Relaxed surfaces of Ti5N6 (Cmcm)

Miller indices refer to the conventional cell with roughly a = 3.0 Å, b = 9.8 Å, c = 14.8 Å. A slab's termination, or an adsorbate's site, needn't be the most stable one. Unless it was free, the lattice is the bulk crystal's, which may come from another functional.

A (132) slab (60 N and 50 Ti atoms), relaxed in r2SCAN:
110
Lattice="6.5378 0 0 -2.6882 15.725 0 0 0 25.9891" pbc="T T F"
N 3.716 3.63 7.499
Ti 2.009 4.303 7.931
N 0.052 4.82 8.099
Ti 4.656 5.176 8.467
N 2.104 0.742 8.632
N 5.768 1.977 8.608
Ti 3.676 2.064 8.739
N 2.672 5.918 8.745
Ti 0.114 0.329 8.786
N -0.385 10.067 8.826
N -1.864 13.9 8.781
N 2.041 15.14 8.761
N 3.353 11.325 8.924
N 0.775 12.567 8.853
Ti 0.081 14.638 8.881
Ti -1.216 11.809 9.002
Ti 2.761 13.305 8.979
Ti 1.43 10.729 9.123
Ti 0.723 6.398 9.25
N 5.322 7.074 9.393
N 1.964 3.193 9.501
Ti -0.079 3.375 9.617
Ti 3.336 7.556 9.938
N 1.435 8.122 10.079
N 4.666 4.273 10.159
Ti -0.539 8.745 10.216
Ti 2.696 4.765 10.613
N 0.148 0.24 10.734
N 3.861 1.615 10.709
N 0.082 14.707 10.82
Ti 1.954 15.59 10.815
Ti 1.797 1.537 10.912
N 0.751 5.414 10.9
N -1.221 12.059 10.934
N 2.719 13.392 10.901
N 4.175 9.207 10.97
N 1.493 10.762 10.993
Ti 3.53 10.994 10.992
Ti 0.753 12.666 11.016
Ti -1.87 14.091 10.956
Ti 5.371 5.967 11.326
N 0.082 2.612 11.593
N 3.365 6.539 11.552
Ti 4.654 3.105 11.862
Ti 1.489 7.392 12.118
N 2.727 3.678 12.311
N -0.513 7.652 12.253
Ti 0.79 4.25 12.611
N 2.078 15.366 12.78
N 1.922 0.982 12.851
Ti 6.32 0.974 12.983
N 5.376 4.883 12.995
Ti 4.432 8.793 13.006
Ti 1.457 10.65 13.012
N 3.387 11.376 13.005
Ti -1.21 11.942 13.03
N 0.763 12.746 12.995
Ti 2.737 13.55 12.959
N -1.86 14.116 12.984
Ti 0.069 14.841 12.977
N 2.293 8.785 13.138
N -0.551 10.126 13.209
Ti 3.425 5.517 13.378
N 4.728 2.115 13.736
N 1.488 6.089 13.678
Ti 2.726 2.375 13.871
Ti -0.439 6.662 14.127
N 0.849 3.228 14.437
N 4.133 7.155 14.397
Ti 5.382 3.8 14.663
N 0.04 0.56 15.019
Ti 3.397 11.401 15.033
Ti 0.773 12.826 14.973
Ti -2.004 14.498 14.997
N 0.033 14.73 14.996
N 3.464 4.353 15.089
Ti 2.417 8.23 15.078
N -1.193 12.1 15.088
N 2.748 13.433 15.055
Ti -0.428 9.902 15.175
N 1.445 10.785 15.169
N 0.353 8.152 15.281
N 4.066 9.527 15.255
Ti 1.519 5.001 15.377
Ti 4.754 1.022 15.773
N -0.452 5.494 15.83
N 2.78 1.645 15.91
Ti 0.879 2.211 16.051
Ti 4.294 6.392 16.373
N 2.251 6.574 16.489
N 5.43 2.693 16.596
Ti 3.492 3.369 16.739
Ti 0.097 14.763 16.866
Ti -1.234 12.187 17.01
Ti 2.742 13.683 16.987
Ti 1.446 10.854 17.108
N 0.752 12.925 17.136
N -1.826 14.167 17.066
N 1.542 3.849 17.244
Ti 4.101 9.438 17.203
N -0.514 10.352 17.228
N 3.391 11.592 17.208
N 1.912 15.425 17.163
Ti 0.539 7.703 17.25
N 4.984 7.79 17.381
N 2.111 9.025 17.358
Ti -0.442 4.591 17.522
N 4.162 4.947 17.89
Ti 2.206 5.464 18.058
N 0.499 6.137 18.49

A (001) slab (24 N and 20 Ti atoms), relaxed in r2SCAN:
44
Lattice="2.8965 0 0 0 9.7707 0 0 0 29.8174" pbc="T T F"
N 1.448 6.967 7.408
Ti 0 8.057 7.981
N 1.448 9.495 8.568
N 0 4.529 8.675
Ti 1.448 5.743 8.889
Ti 0 0.901 9.366
N 0 7.163 9.793
N 1.448 2.226 9.911
Ti 0 3.623 10.318
Ti 1.448 8.498 10.506
N 1.448 4.896 11.092
N 0 0.022 11.192
Ti 0 6.216 11.739
Ti 1.448 1.352 11.89
N 0 2.68 12.432
N 1.448 7.527 12.393
Ti 0 8.792 13.156
Ti 1.448 3.864 13.254
N 0 5.306 13.596
N 1.448 0.414 13.685
Ti 0 1.416 14.95
N 1.448 2.901 14.928
Ti 1.448 6.302 14.868
N 0 7.786 14.889
N 0 5.3 16.132
N 1.448 0.421 16.221
Ti 0 8.749 16.563
Ti 1.448 3.907 16.661
N 0 2.642 17.425
N 1.448 7.565 17.385
Ti 0 6.238 17.927
Ti 1.448 1.331 18.078
N 1.448 4.907 18.625
N 0 0.011 18.726
Ti 0 3.613 19.311
Ti 1.448 8.509 19.499
N 0 7.112 19.906
N 1.448 2.278 20.025
Ti 1.448 5.786 20.451
Ti 0 0.858 20.928
N 1.448 9.415 21.142
N 0 4.61 21.25
Ti 1.448 3.172 21.837
N 0 2.081 22.41

A (130) slab (60 N and 50 Ti atoms), relaxed in r2SCAN:
110
Lattice="6.5378 0 0 0 15.1174 0 0 0 26.0358" pbc="T T F"
N 5.754 3.779 7.427
Ti 3.735 3.779 7.876
N 2.023 2.515 7.976
N 2.023 5.044 7.976
Ti 6.52 2.142 8.114
Ti 6.52 5.417 8.114
N 4.669 1.302 8.306
N 4.669 6.257 8.306
N 0.76 0.01 8.647
Ti 2.72 0.806 8.564
Ti 2.72 6.752 8.564
N 0.76 7.549 8.647
Ti 5.374 8.19 8.983
N 3.376 8.711 9.044
N 3.376 13.965 9.044
Ti 5.374 14.487 8.983
Ti 1.566 9.506 9.39
Ti 1.566 13.17 9.39
N 6.003 9.976 9.509
N 6.003 12.7 9.509
Ti 1.727 3.779 9.709
N 3.855 3.779 9.691
N 2.35 11.338 9.766
N 0.073 2.523 10.035
N 0.073 5.035 10.035
Ti 4.397 11.338 10.003
Ti 4.656 2.011 10.27
Ti 4.656 5.548 10.27
N 2.734 1.29 10.452
N 2.734 6.269 10.452
Ti 0.791 0.684 10.677
Ti 0.791 6.875 10.677
N 5.376 0.014 10.836
N 5.376 7.545 10.836
Ti 3.446 8.239 11.071
Ti 3.446 14.438 11.071
N 1.499 8.859 11.197
N 1.499 13.817 11.197
Ti 6.125 9.618 11.487
Ti 6.125 13.058 11.487
N 4.122 10.091 11.645
N 4.122 12.586 11.645
N 1.909 3.779 11.757
Ti 6.367 3.779 11.868
Ti 2.406 11.338 12.029
N 0.366 11.338 12.119
N 4.713 2.52 12.268
N 4.713 5.039 12.268
Ti 2.679 2.095 12.364
Ti 2.679 5.464 12.364
N 0.812 1.274 12.622
N 0.812 6.285 12.622
Ti 5.395 0.681 12.815
Ti 5.395 6.877 12.815
N 3.451 0 13.018
N 3.451 7.559 13.018
Ti 1.508 8.24 13.221
Ti 1.508 14.436 13.221
N 6.091 8.833 13.413
N 6.091 13.843 13.413
Ti 4.223 9.653 13.672
Ti 4.223 13.023 13.672
N 2.19 10.078 13.768
N 2.19 12.598 13.768
N 6.537 3.779 13.917
Ti 4.497 3.779 14.006
Ti 0.536 11.338 14.168
N 4.994 11.338 14.278
N 2.781 2.532 14.391
N 2.781 5.027 14.391
Ti 0.778 2.06 14.549
Ti 0.778 5.499 14.549
N 5.403 1.301 14.839
N 5.403 6.258 14.839
Ti 3.457 0.68 14.965
Ti 3.457 6.879 14.965
N 1.527 7.572 15.2
N 1.527 15.104 15.2
Ti 6.112 8.243 15.359
Ti 6.112 14.433 15.359
N 4.169 8.849 15.584
N 4.169 13.828 15.584
Ti 2.247 9.57 15.766
Ti 2.247 13.106 15.766
Ti 2.506 3.779 16.033
N 0.292 10.082 16.001
N 0.292 12.594 16.001
N 4.553 3.779 16.27
N 3.048 11.338 16.345
Ti 5.176 11.338 16.327
N 0.9 2.418 16.527
N 0.9 5.141 16.527
Ti 5.337 1.947 16.646
Ti 5.337 5.612 16.646
N 3.527 1.153 16.992
N 3.527 6.406 16.992
Ti 1.529 0.631 17.053
Ti 1.529 6.928 17.053
N 6.143 7.569 17.388
N 6.143 15.107 17.388
Ti 4.183 8.365 17.471
Ti 4.183 14.311 17.471
N 2.234 8.86 17.729
N 2.234 13.816 17.729
Ti 0.383 9.7 17.922
Ti 0.383 12.976 17.922
N 4.88 10.074 18.06
N 4.88 12.602 18.06
Ti 3.168 11.338 18.159
N 1.149 11.338 18.609

A (012) slab (48 N and 40 Ti atoms), relaxed in r2SCAN:
88
Lattice="2.8965 0 0 0 24.7064 0 0 0 28.1229" pbc="T T F"
N 0 20.541 7.464
N 1.448 23.357 7.867
Ti 1.448 21.509 8.312
N 1.448 1.329 8.411
Ti 0 18.883 8.412
Ti 0 24.363 8.687
Ti 0 2.559 8.865
N 1.448 4.11 8.94
N 0 17.026 9.082
Ti 0 5.435 9.399
N 1.448 6.908 9.484
N 1.448 19.369 9.611
Ti 0 8.315 9.911
N 0 21.91 9.946
N 1.448 9.769 10.088
Ti 1.448 17.137 10.347
N 1.448 24.437 10.414
Ti 0 11.161 10.608
N 0 2.352 10.801
N 1.448 12.646 10.751
Ti 0 19.928 10.976
Ti 1.448 22.614 11.135
Ti 0 14.094 11.206
N 0 5.101 11.29
N 1.448 15.425 11.369
Ti 0 0.533 11.588
Ti 1.448 3.519 11.662
N 0 18.12 11.717
N 0 7.89 11.824
Ti 1.448 6.433 11.969
N 1.448 20.667 12.213
Ti 1.448 9.315 12.277
N 0 10.75 12.583
N 0 23.171 12.55
Ti 1.448 12.195 12.903
N 1.448 1.024 12.953
N 0 13.718 13.131
N 0 3.554 13.312
Ti 1.448 18.136 13.26
Ti 1.448 15.248 13.492
Ti 0 21.166 13.579
N 1.448 6.227 13.846
N 0 16.658 13.816
Ti 1.448 23.795 13.919
Ti 0 1.731 14.204
N 1.448 8.868 14.306
N 0 19.3 14.277
Ti 1.448 4.361 14.544
Ti 0 10.279 14.631
N 1.448 21.972 14.811
Ti 0 7.39 14.863
N 1.448 11.808 14.992
Ti 0 13.331 15.22
N 0 24.503 15.17
N 1.448 14.776 15.54
N 1.448 2.355 15.573
Ti 0 16.211 15.846
N 0 4.86 15.91
Ti 0 19.093 16.154
N 1.448 17.637 16.299
N 1.448 7.406 16.406
Ti 1.448 0.287 16.535
Ti 0 22.008 16.461
N 0 10.101 16.754
N 1.448 20.425 16.833
Ti 1.448 11.432 16.917
Ti 0 2.913 16.988
Ti 1.448 5.599 17.147
N 1.448 23.174 17.322
N 0 12.881 17.372
Ti 1.448 14.365 17.515
N 0 1.089 17.709
Ti 0 8.39 17.776
N 0 15.757 18.035
N 1.448 3.617 18.177
Ti 1.448 17.212 18.212
N 0 6.157 18.512
N 0 18.618 18.639
Ti 1.448 20.091 18.724
N 1.448 8.5 19.041
N 0 21.416 19.183
Ti 1.448 22.968 19.258
Ti 1.448 1.164 19.435
Ti 1.448 6.644 19.711
N 0 24.197 19.712
Ti 0 4.017 19.811
N 0 2.169 20.256
N 1.448 4.986 20.659

A (131) slab (60 N and 50 Ti atoms), relaxed in r2SCAN with the first 44 atoms held:
110
Lattice="6.5378 0 0 1.9248 15.2716 0 0 0 26.3022" pbc="T T F"
Ti 1.798 2.691 11.038
N 3.403 7.761 11.249
N 6.63 1.379 11.276
Ti 4.609 0.927 11.354
N 2.736 0.088 11.509
N 6.63 3.883 11.635
Ti 1.53 8.523 11.633
Ti 2.701 14.768 11.621
N 7.301 14.045 11.735
Ti 4.609 4.295 11.836
N 6.047 8.934 11.834
Ti 5.364 13.321 11.848
N 3.403 12.73 11.96
Ti 1.53 11.89 12.115
N 2.736 5.057 12.22
N 6.047 11.439 12.193
Ti 4.342 10.127 12.431
Ti 0.776 5.592 12.494
N 2.269 10.114 12.525
N 5.376 6.255 12.806
N 1.946 2.397 13.087
Ti 3.439 6.918 13.118
Ti 6.41 2.384 13.181
N 4.706 1.072 13.419
N 1.478 7.454 13.391
Ti 2.685 0.621 13.496
N 2.736 15.052 13.651
N 4.706 3.576 13.778
Ti 6.143 8.216 13.776
Ti 7.314 14.462 13.764
N 5.376 13.738 13.877
Ti 2.685 3.988 13.979
N 4.122 8.628 13.977
Ti 3.439 13.014 13.991
N 8.016 12.423 14.103
N 4.122 11.132 14.335
Ti 6.143 11.584 14.258
N 0.812 4.75 14.363
Ti 5.389 5.286 14.636
Ti 2.417 9.82 14.574
N 6.882 9.807 14.667
N 3.451 5.949 14.948
N 6.559 2.091 15.23
Ti 1.514 6.612 15.26
N 3.685 4.423 7.494
Ti 1.99 5.185 7.851
N 6.585 5.679 7.957
Ti 4.672 6.022 8.26
N 2.647 6.861 8.491
N 5.751 2.856 8.851
Ti 3.679 3.022 8.953
Ti 7.201 7.508 8.959
N 5.257 7.911 9.025
N 2.054 1.661 9.134
Ti 6.557 1.191 9.305
N 4.701 0.303 9.382
N 1.968 4.227 9.529
Ti 3.462 8.698 9.541
Ti 6.461 4.39 9.619
N 2.707 14.332 9.569
Ti 4.656 15.118 9.569
N 1.394 9.156 9.704
N 5.302 13.112 9.788
Ti 7.276 13.66 9.812
N 4.663 5.319 10.057
N 7.95 11.811 10.107
Ti 3.459 12.294 10.059
N 4.263 10.426 10.191
Ti 2.694 5.931 10.447
Ti 6.322 10.441 10.409
N 7.297 6.606 10.689
N 3.855 2.717 10.958
Ti 5.367 7.197 11.004
Ti 4.481 2.197 15.504
Ti 0.73 0.377 15.617
N 2.801 0.743 15.559
N 6.097 7.152 15.559
Ti 4.175 7.825 15.84
N 7.368 14.707 15.82
Ti 5.409 14.058 15.85
N 2.763 3.344 15.965
N 3.46 13.36 16.043
Ti 0.746 3.821 16.076
Ti 8.034 12.704 16.107
N 2.219 8.313 16.159
N 6.096 12.077 16.282
Ti 4.181 11.319 16.365
N 5.43 4.48 16.519
N 2.208 10.789 16.512
Ti 3.457 5.053 16.7
N 4.967 9.493 16.703
Ti 7.085 9.501 16.659
N 1.505 5.613 17.11
Ti 6.111 6.38 17.347
Ti 2.812 0.947 17.461
N 4.6 1.625 17.463
N 0.87 0.388 17.707
N 4.144 6.815 17.693
Ti 7.356 15.199 17.706
Ti 2.326 7.673 18.014
Ti 3.397 13.69 17.967
N 5.386 14.439 17.991
N 6.792 7.974 18.203
Ti 6.118 12.343 18.204
N 8.045 13.083 18.23
N 4.118 11.845 18.388
Ti 5.13 9.194 18.488
N 6.763 10.534 18.548
Ti 2.283 10.894 18.463
N 3.087 9.19 18.918

A (001) slab (12 N and 10 Ti atoms), relaxed in r2SCAN with the first 8 atoms held:
22
Lattice="2.8965 0 0 1.4482 4.8854 0 0 0 28.5523" pbc="T T F"
Ti 1.448 1.305 11.83
N 2.896 2.64 12.399
Ti 1.448 3.859 13.208
N 1.448 0.39 13.644
Ti 2.896 1.384 14.909
N 1.448 2.87 14.909
N 1.448 0.39 16.174
Ti 1.448 3.859 16.61
N 2.896 1.962 7.435
Ti 1.448 3.054 7.981
N 2.896 4.462 8.591
Ti 2.896 0.897 9.047
N 1.448 2.226 9.818
Ti 2.896 3.585 10.519
N 1.448 4.878 11.153
N 2.896 2.653 17.412
Ti 1.448 1.341 17.952
N 1.448 4.87 18.695
Ti 2.896 3.546 19.483
N 1.448 2.228 19.922
Ti 2.896 0.825 20.53
N 2.896 4.627 21.081
